Relaxed structures from a DFT study of perovskite SrSnO3; (001) film at -1% biaxial strain

They can include metastable forms, forms that only their symmetry keeps from distorting, and reference structures, such as a clean host or a free molecule. Many lattices were held, and may come from another functional. Learned potentials proposed many of the starting structures, and made any amorphous part.

A crystal, started in the perovskite structure (SrSnO3), loosely relaxed in PBEsol while clamped as a (001) film:
{"group": "Pnma", "cell": {"a": 5.662, "b": 8.148, "c": 5.662}, "sites": [["O", "4c", 0.0153, 0.25, 0.9299], ["O", "8d", 0.2099, 0.0375, 0.2906], ["Sn", "4a", 0, 0, 0], ["Sr", "4c", 0.0323, 0.75, 0.5064]]}

A crystal, started in the perovskite structure (SrSnO3), relaxed in PBEsol while clamped as a (001) film:
{"group": "P2_1/m", "cell": {"a": 5.705, "b": 8.008, "c": 5.727, "beta": 91.07}, "sites": [["O", "2e", 0.0763, 0.75, 0.0228], ["O", "2e", 0.4238, 0.75, 0.5136], ["O", "4f", 0.2145, 0.0428, 0.2847], ["O", "4f", 0.2851, 0.0373, 0.7845], ["Sn", "2a", 0, 0, 0], ["Sn", "2d", 0.5, 0, 0.5], ["Sr", "2e", 0.0077, 0.25, 0.5321], ["Sr", "2e", 0.4932, 0.25, 0.0331]]}

A crystal, started in the perovskite structure (SrSnO3), relaxed in r2SCAN+rVV10 while clamped as a (001) film:
{"group": "P2_1/m", "cell": {"a": 5.705, "b": 7.994, "c": 5.709, "beta": 91.08}, "sites": [["O", "2e", 0.02, 0.75, 0.0706], ["O", "2e", 0.4936, 0.25, 0.5705], ["O", "4f", 0.2195, 0.5332, 0.7193], ["O", "4f", 0.2806, 0.0406, 0.2191], ["Sn", "2a", 0, 0, 0], ["Sn", "2d", 0.5, 0, 0.5], ["Sr", "2e", 0.0263, 0.25, 0.4946], ["Sr", "2e", 0.4745, 0.75, 0.9945]]}

A crystal, started in the perovskite structure (SrSnO3), relaxed in LDA while clamped as a (001) film:
{"group": "P2_1/m", "cell": {"a": 5.651, "b": 7.932, "c": 5.673, "beta": 91.08}, "sites": [["O", "2e", 0.077, 0.75, 0.023], ["O", "2e", 0.4233, 0.75, 0.5133], ["O", "4f", 0.2144, 0.0433, 0.2849], ["O", "4f", 0.2852, 0.0375, 0.7846], ["Sn", "2a", 0, 0, 0], ["Sn", "2d", 0.5, 0, 0.5], ["Sr", "2e", 0.0079, 0.25, 0.5328], ["Sr", "2e", 0.493, 0.25, 0.0338]]}
